Relaxed surfaces of Er2ZnGe4 (Amm2)

Miller indices refer to the conventional cell with roughly a = 4.1 Å, b = 4.2 Å, c = 16.3 Å. A slab's termination, or an adsorbate's site, needn't be the most stable one. Unless it was free, the lattice is the bulk crystal's, which may come from another functional.

A (010) slab (16 Er, 32 Ge and 8 Zn atoms), relaxed in r2SCAN+rVV10 with the first 22 atoms held:
56
Lattice="4.0913 0 0 0 16.8477 0 0 0 31.079" pbc="T T F"
Er 0 0.068 13.565
Ge 2.046 2.373 13.565
Zn 2.046 4.715 13.565
Ge 0 6.198 13.565
Er 2.046 8.492 13.565
Ge 0 10.797 13.565
Zn 0 13.139 13.565
Ge 2.046 14.622 13.565
Ge 2.046 0.852 15.54
Er 0 3.52 15.54
Ge 2.046 6.221 15.54
Ge 0 9.275 15.54
Er 2.046 11.944 15.54
Ge 0 14.645 15.54
Er 0 0.068 17.514
Ge 2.046 2.373 17.514
Zn 2.046 4.715 17.514
Ge 0 6.198 17.514
Er 2.046 8.492 17.514
Ge 0 10.797 17.514
Zn 0 13.139 17.514
Ge 2.046 14.622 17.514
Ge 2.046 5.866 7.299
Ge 2.046 1.313 7.605
Er 0 3.47 7.791
Ge 0 6.431 8.805
Ge 0 10.641 9.418
Zn 0 13.09 9.392
Er 0 0.075 9.562
Ge 2.046 14.583 9.581
Ge 2.046 2.505 9.728
Zn 2.046 4.939 9.689
Er 2.046 8.438 9.663
Er 2.046 11.916 11.465
Ge 0 14.597 11.494
Ge 2.046 0.866 11.584
Ge 0 9.404 11.56
Er 0 3.551 11.674
Ge 2.046 6.264 11.678
Er 2.046 11.975 19.405
Ge 0 14.688 19.401
Ge 2.046 0.98 19.519
Ge 0 9.29 19.495
Er 0 3.492 19.614
Ge 2.046 6.173 19.585
Er 0 0.014 21.416
Ge 0 10.929 21.351
Zn 0 13.363 21.39
Ge 0 6.16 21.498
Er 2.046 8.499 21.517
Ge 2.046 2.218 21.661
Zn 2.046 4.666 21.687
Ge 2.046 14.855 22.274
Er 2.046 11.894 23.288
Ge 0 9.737 23.474
Ge 0 14.29 23.78

A (102) slab (16 Er, 32 Ge and 8 Zn atoms), relaxed in r2SCAN+rVV10 with the first 22 atoms held:
56
Lattice="8.1827 0 0 2.0457 9.3039 0 0 0 29.5847" pbc="T T F"
Er 2.046 8.299 12.497
Er 6.137 8.299 12.497
Er 2.046 4.335 12.82
Er 6.137 4.335 12.82
Ge 2.046 1.441 13.644
Ge 6.137 1.441 13.644
Ge 4.091 6.422 13.798
Ge 8.183 6.422 13.798
Zn 4.091 8.542 14.792
Zn 8.183 8.542 14.792
Ge 4.091 4.206 14.94
Ge 8.183 4.206 14.94
Ge 4.091 0.582 15.422
Ge 8.183 0.582 15.422
Er 2.046 6.622 16.073
Er 6.137 6.622 16.073
Er 2.046 2.659 16.396
Er 6.137 2.659 16.396
Ge 4.091 9.068 17.22
Ge 8.183 9.068 17.22
Ge 4.091 4.745 17.374
Ge 8.183 4.745 17.374
Zn 6.137 2.18 7.405
Ge 8.19 8.042 7.799
Ge 4.086 7.982 7.883
Ge 4.223 3.659 8.248
Ge 8.04 3.677 8.257
Er 4.059 0.659 8.984
Er 8.22 0.676 8.983
Er 2.074 6.087 9.153
Er 6.105 6.071 9.163
Ge 2.045 3.064 9.468
Ge 6.128 3.205 9.986
Ge 8.181 8.09 10.245
Ge 4.094 8.139 10.306
Zn 6.139 0.999 11.146
Zn 2.048 1.149 11.115
Ge 8.192 5.836 11.308
Ge 4.083 5.868 11.335
Ge 4.11 2.212 12.04
Ge 8.167 2.207 12.041
Zn 8.175 6.927 18.382
Ge 8.184 2.525 18.485
Zn 4.098 6.931 18.512
Ge 4.094 2.601 18.597
Er 1.922 4.781 19.572
Er 6.261 4.781 19.576
Ge 2 7.966 19.644
Ge 6.192 7.996 19.655
Er 2.017 0.934 19.92
Er 6.168 0.933 19.918
Ge 8.181 2.885 20.911
Ge 8.185 6.912 20.972
Ge 4.088 2.79 21.089
Ge 4.101 7.411 21.168
Zn 4.091 5.083 21.628

A (001) slab (4 Er, 8 Ge and 2 Zn atoms), relaxed in r2SCAN+rVV10 with the first 5 atoms held:
14
Lattice="3.9498 0 0 0 4.0913 0 0 0 29.8569" pbc="T T F"
Zn 0 2.046 12.287
Ge 0 0 13.77
Ge 1.975 2.046 13.793
Er 0 2.046 16.064
Ge 1.975 0 16.847
Er 0 0 7.926
Ge 1.975 2.046 8.076
Ge 0 2.046 9.911
Er 1.975 0 11.153
Ge 0 0 18.396
Er 1.975 2.046 19.44
Zn 0 0 20.768
Ge 0 2.046 22.317
Ge 1.975 0 22.411
